Relaxed structures: R-3m PtCoO2(01-12) on R-3m PdCoO2(01-12)

1 cell of PtCoO2(01-12) on 1 of PdCoO2(01-12), with [2-1-10] along [2-1-10]; the film is strained by +0.1% and −0.4% in the plane and +0.3% along its normal. The learned potential PET-MAD placed the film on the substrate, for up to three pairs of terminations. DFT then relaxed up to 6 Å on each side of the interface, with the rest of the substrate held and the rest of the film rigid, and the same atoms of each slab alone.

The interface (10 Co, 20 O, 5 Pd and 5 Pt atoms), relaxed in r2SCAN+rVV10:
40
Lattice="2.817 0 0 0 6.133 0 0 0 35.84" pbc="T T F"
O 1.409 2.368 6.856
Pd 1.411 0.484 7.427
Co 0.001 3.41 7.399
O 1.41 4.635 7.843
O 0.001 3.045 9.202
Pd 0.001 1.116 9.734
Co 1.408 4.186 9.705
O 0.001 5.323 10.243
O 1.41 3.7 11.538
Pd 1.409 1.773 12.067
Co 0 4.839 12.067
O 1.408 5.983 12.592
O 0 4.36 13.893
Pd 0 2.439 14.426
Co 1.408 5.503 14.415
O 0 0.514 14.944
O 1.408 5.018 16.238
Co 0 0.023 16.76
Pd 1.408 3.096 16.782
O 1.408 1.162 17.297
O 0 5.66 18.593
Co 1.408 0.672 19.11
Pt 0 3.745 19.135
O 0 1.819 19.645
O 1.408 0.175 20.941
Co 0 1.317 21.463
Pt 1.409 4.387 21.477
O 1.408 2.461 21.994
O 0 0.811 23.286
Co 1.408 1.955 23.813
Pt 0 5.021 23.814
O 0 3.095 24.34
O 1.409 1.446 25.623
Pt 1.407 5.649 26.121
Co 0 2.578 26.166
O 1.409 3.718 26.672
O 0 2.087 28.01
Pt 2.815 0.125 28.429
Co 1.409 3.311 28.475
O 2.816 4.384 28.99

The slab of R-3m PdCoO2(01-12) alone (5 Co, 10 O and 5 Pd atoms), relaxed in r2SCAN+rVV10:
20
Lattice="2.817 0 0 0 6.133 0 0 0 24" pbc="T T F"
O 1.409 2.368 6.788
Co 0.001 3.41 7.331
Pd 1.411 0.484 7.359
O 1.41 4.635 7.775
O 0.001 3.045 9.133
Co 1.408 4.186 9.637
Pd 0.001 1.116 9.665
O 0.001 5.323 10.174
O 1.41 3.7 11.47
Pd 1.409 1.773 11.998
Co 0 4.839 11.998
O 1.408 5.981 12.524
O 0 4.355 13.825
Pd 0 2.432 14.336
Co 1.409 5.496 14.361
O 0.001 0.509 14.86
O 1.409 5.048 16.203
Pd 1.409 3.071 16.645
Co 0.001 0.134 16.664
O 1.409 1.185 17.201

The strained slab of R-3m PtCoO2(01-12) alone (5 Co, 10 O and 5 Pt atoms), relaxed in r2SCAN+rVV10:
20
Lattice="2.817 0 0 0 6.133 0 0 0 24" pbc="T T F"
O 0 5.652 6.794
Co 1.408 0.583 7.321
Pt 2.816 3.773 7.361
O 2.817 1.803 7.802
O 1.408 0.181 9.135
Co 2.816 1.329 9.635
Pt 1.408 4.396 9.67
O 1.408 2.473 10.18
O 2.816 0.82 11.473
Co 1.407 1.964 12.002
Pt 2.816 5.03 12.003
O 2.816 3.103 12.528
O 1.408 1.454 13.811
Pt 1.407 5.657 14.309
Co 2.816 2.586 14.355
O 1.409 3.727 14.861
O 2.816 2.095 16.199
Pt 2.814 0.133 16.617
Co 1.408 3.319 16.663
O 2.815 4.392 17.178
